Relaxed structures from a DFT study of the step SiH4(g) → SiH3* + H* (at two bonded surface atoms (bare Ge and bare Ge)) on otherwise H-covered Si(110)

They can include metastable forms, forms that only their symmetry keeps from distorting, and reference structures, such as a clean host or a free molecule. Many lattices were held, and may come from another functional. Learned potentials proposed many of the starting structures, and made any amorphous part.

A slab (2 Ge, 26 H and 59 Si atoms), relaxed in r2SCAN+rVV10 with the first 24 atoms held:
87
Lattice="11.5311 0 0 0 10.8716 0 0 0 22" pbc="T T F"
H 0 0.499 4.75
H 3.844 0.499 4.75
H 7.687 0.499 4.75
H 1.922 3.578 4.75
H 5.766 3.578 4.75
H 9.609 3.578 4.75
H 0 5.934 4.75
H 3.844 5.934 4.75
H 7.687 5.934 4.75
H 1.922 9.014 4.75
H 5.766 9.014 4.75
H 9.609 9.014 4.75
Si 0 1.359 5.967
Si 3.844 1.359 5.967
Si 7.687 1.359 5.967
Si 1.922 2.718 5.967
Si 5.766 2.718 5.967
Si 9.609 2.718 5.967
Si 0 6.795 5.967
Si 3.844 6.795 5.967
Si 7.687 6.795 5.967
Si 1.922 8.154 5.967
Si 5.766 8.154 5.967
Si 9.609 8.154 5.967
Si 0.002 0.001 7.878
Si 3.844 0.004 7.889
Si 7.685 -0.001 7.878
Si 1.924 4.074 7.881
Si 5.764 4.075 7.88
Si 9.609 4.076 7.877
Si 0.001 5.431 7.875
Si 3.844 5.434 7.879
Si 7.687 5.433 7.877
Si 1.923 9.517 7.876
Si 5.764 9.515 7.877
Si 9.61 9.519 7.875
Si 0.001 1.359 9.797
Si 3.844 1.352 9.826
Si 7.684 1.358 9.797
Si 1.925 2.714 9.802
Si 5.763 2.718 9.802
Si 9.607 2.712 9.791
Si 3.841 6.8 9.793
Si 7.694 6.804 9.785
Si 11.529 6.795 9.787
Si 1.919 8.154 9.787
Si 5.766 8.154 9.792
Si 9.614 8.159 9.788
Si 0.002 0.001 11.716
Si 1.922 4.082 11.712
Si 5.771 4.112 11.694
Si 9.605 4.071 11.705
Si 3.839 5.449 11.715
Si 7.697 5.449 11.7
Si 11.524 5.427 11.697
Si 1.915 9.501 11.711
Si 5.772 9.504 11.716
Si 9.613 9.511 11.711
Si 3.845 10.844 11.745
Si 7.691 10.868 11.714
Si 0.004 1.372 13.623
Si 7.722 1.352 13.627
Si 1.903 2.732 13.629
Ge 5.8 2.747 13.64
Si 9.619 2.71 13.619
Si 3.834 6.811 13.632
Si 7.69 6.798 13.62
Si 11.513 6.78 13.607
Si 1.893 8.125 13.611
Si 5.769 8.137 13.623
Si 9.608 8.141 13.618
Ge 3.827 1.338 13.713
H 0.009 0.503 14.84
H 7.727 0.478 14.838
H 1.891 3.603 14.843
H 9.613 3.584 14.832
H 3.836 5.931 14.841
H 7.697 5.918 14.827
H 11.513 5.908 14.821
H 1.834 8.998 14.819
H 5.791 9.018 14.831
H 9.621 9.011 14.833
H 5.812 3.637 14.898
Si 4.005 0.418 15.908
H 3.45 9.93 16.094
H 5.439 0.41 16.291
H 3.282 1.363 16.799

A slab (2 Ge, 26 H and 59 Si atoms), relaxed in rev-vdW-DF2 with the first 24 atoms held:
87
Lattice="11.5311 0 0 0 10.8716 0 0 0 22" pbc="T T F"
H 0 0.499 4.75
H 3.844 0.499 4.75
H 7.687 0.499 4.75
H 1.922 3.578 4.75
H 5.766 3.578 4.75
H 9.609 3.578 4.75
H 0 5.934 4.75
H 3.844 5.934 4.75
H 7.687 5.934 4.75
H 1.922 9.014 4.75
H 5.766 9.014 4.75
H 9.609 9.014 4.75
Si 0 1.359 5.967
Si 3.844 1.359 5.967
Si 7.687 1.359 5.967
Si 1.922 2.718 5.967
Si 5.766 2.718 5.967
Si 9.609 2.718 5.967
Si 0 6.795 5.967
Si 3.844 6.795 5.967
Si 7.687 6.795 5.967
Si 1.922 8.154 5.967
Si 5.766 8.154 5.967
Si 9.609 8.154 5.967
Si 0.002 0.005 7.89
Si 3.845 0.007 7.902
Si 7.685 0.002 7.891
Si 1.925 4.071 7.893
Si 5.764 4.072 7.892
Si 9.609 4.073 7.89
Si 0.001 5.434 7.888
Si 3.844 5.437 7.891
Si 7.687 5.436 7.889
Si 1.923 9.515 7.888
Si 5.764 9.512 7.89
Si 9.611 9.517 7.887
Si 0.001 1.357 9.82
Si 7.684 1.355 9.821
Si 1.925 2.716 9.825
Si 5.763 2.72 9.825
Si 9.607 2.714 9.815
Si 3.841 6.798 9.816
Si 7.695 6.803 9.808
Si 11.529 6.793 9.81
Si 1.919 8.156 9.811
Si 5.767 8.155 9.816
Si 9.615 8.162 9.812
Si 3.844 1.349 9.85
Si 1.921 4.08 11.746
Si 5.772 4.111 11.727
Si 9.605 4.067 11.74
Si 11.523 5.43 11.73
Si 3.838 5.454 11.75
Si 7.699 5.453 11.735
Si 1.914 9.497 11.747
Si 9.613 9.508 11.747
Si 0.003 0.006 11.752
Si 7.691 0.001 11.751
Si 5.773 9.499 11.753
Si 3.845 10.845 11.78
Si 7.723 1.348 13.682
Si 0.004 1.369 13.676
Si 1.9 2.741 13.681
Si 9.619 2.716 13.673
Ge 5.798 2.755 13.693
Si 3.834 6.806 13.685
Si 7.691 6.793 13.672
Si 11.512 6.773 13.659
Si 1.89 8.127 13.662
Si 5.769 8.139 13.676
Si 9.608 8.146 13.671
Ge 3.822 1.332 13.768
H 0.009 0.482 14.896
H 7.73 0.455 14.895
H 1.888 3.631 14.898
H 9.613 3.609 14.888
H 3.835 5.907 14.896
H 7.699 5.894 14.882
H 11.512 5.882 14.875
H 1.828 9.016 14.873
H 5.794 9.036 14.887
H 9.622 9.034 14.89
H 5.814 3.668 14.955
Si 3.999 0.401 15.975
H 3.436 9.902 16.156
H 5.444 0.392 16.362
H 3.268 1.353 16.871

A slab (2 Ge, 26 H and 59 Si atoms), relaxed in PBEsol with the first 24 atoms held:
87
Lattice="11.5311 0 0 0 10.8716 0 0 0 22" pbc="T T F"
H 0 0.499 4.75
H 3.844 0.499 4.75
H 7.687 0.499 4.75
H 1.922 3.578 4.75
H 5.766 3.578 4.75
H 9.609 3.578 4.75
H 0 5.934 4.75
H 3.844 5.934 4.75
H 7.687 5.934 4.75
H 1.922 9.014 4.75
H 5.766 9.014 4.75
H 9.609 9.014 4.75
Si 0 1.359 5.967
Si 3.844 1.359 5.967
Si 7.687 1.359 5.967
Si 1.922 2.718 5.967
Si 5.766 2.718 5.967
Si 9.609 2.718 5.967
Si 0 6.795 5.967
Si 3.844 6.795 5.967
Si 7.687 6.795 5.967
Si 1.922 8.154 5.967
Si 5.766 8.154 5.967
Si 9.609 8.154 5.967
Si 0.002 0.002 7.878
Si 3.844 0.005 7.889
Si 7.685 0 7.878
Si 1.924 4.074 7.881
Si 5.764 4.074 7.88
Si 9.609 4.076 7.878
Si 0.001 5.431 7.876
Si 3.843 5.435 7.879
Si 7.687 5.433 7.877
Si 1.923 9.517 7.876
Si 5.763 9.515 7.877
Si 9.611 9.519 7.875
Si 0 1.359 9.797
Si 3.844 1.352 9.826
Si 7.684 1.358 9.797
Si 1.924 2.714 9.802
Si 5.763 2.718 9.801
Si 9.606 2.712 9.792
Si 3.841 6.8 9.792
Si 7.694 6.805 9.785
Si 11.529 6.795 9.788
Si 1.918 8.154 9.788
Si 5.766 8.154 9.791
Si 9.614 8.16 9.789
Si 0.001 0.001 11.716
Si 1.92 4.082 11.712
Si 5.771 4.112 11.692
Si 9.604 4.072 11.706
Si 3.838 5.449 11.713
Si 11.523 5.429 11.699
Si 7.696 5.451 11.701
Si 1.914 9.501 11.713
Si 5.772 9.503 11.716
Si 9.612 9.511 11.712
Si 3.844 10.845 11.744
Si 7.69 10.869 11.715
Si 0.002 1.372 13.622
Si 7.717 1.355 13.628
Si 1.901 2.731 13.629
Ge 5.796 2.749 13.638
Si 9.617 2.711 13.62
Si 3.835 6.809 13.63
Si 7.688 6.8 13.622
Si 11.514 6.781 13.611
Si 1.895 8.126 13.614
Si 5.766 8.138 13.624
Si 9.608 8.142 13.62
Ge 3.825 1.338 13.71
H 0.005 0.494 14.849
H 9.613 3.594 14.843
H 3.837 5.92 14.849
H 7.695 5.91 14.84
H 11.513 5.899 14.835
H 1.849 9.006 14.836
H 5.779 9.031 14.843
H 9.62 9.021 14.846
H 7.72 0.473 14.852
H 1.889 3.61 14.855
H 5.811 3.648 14.9
Si 4.01 0.404 15.898
H 3.425 9.91 16.077
H 5.464 0.368 16.27
H 3.306 1.361 16.815
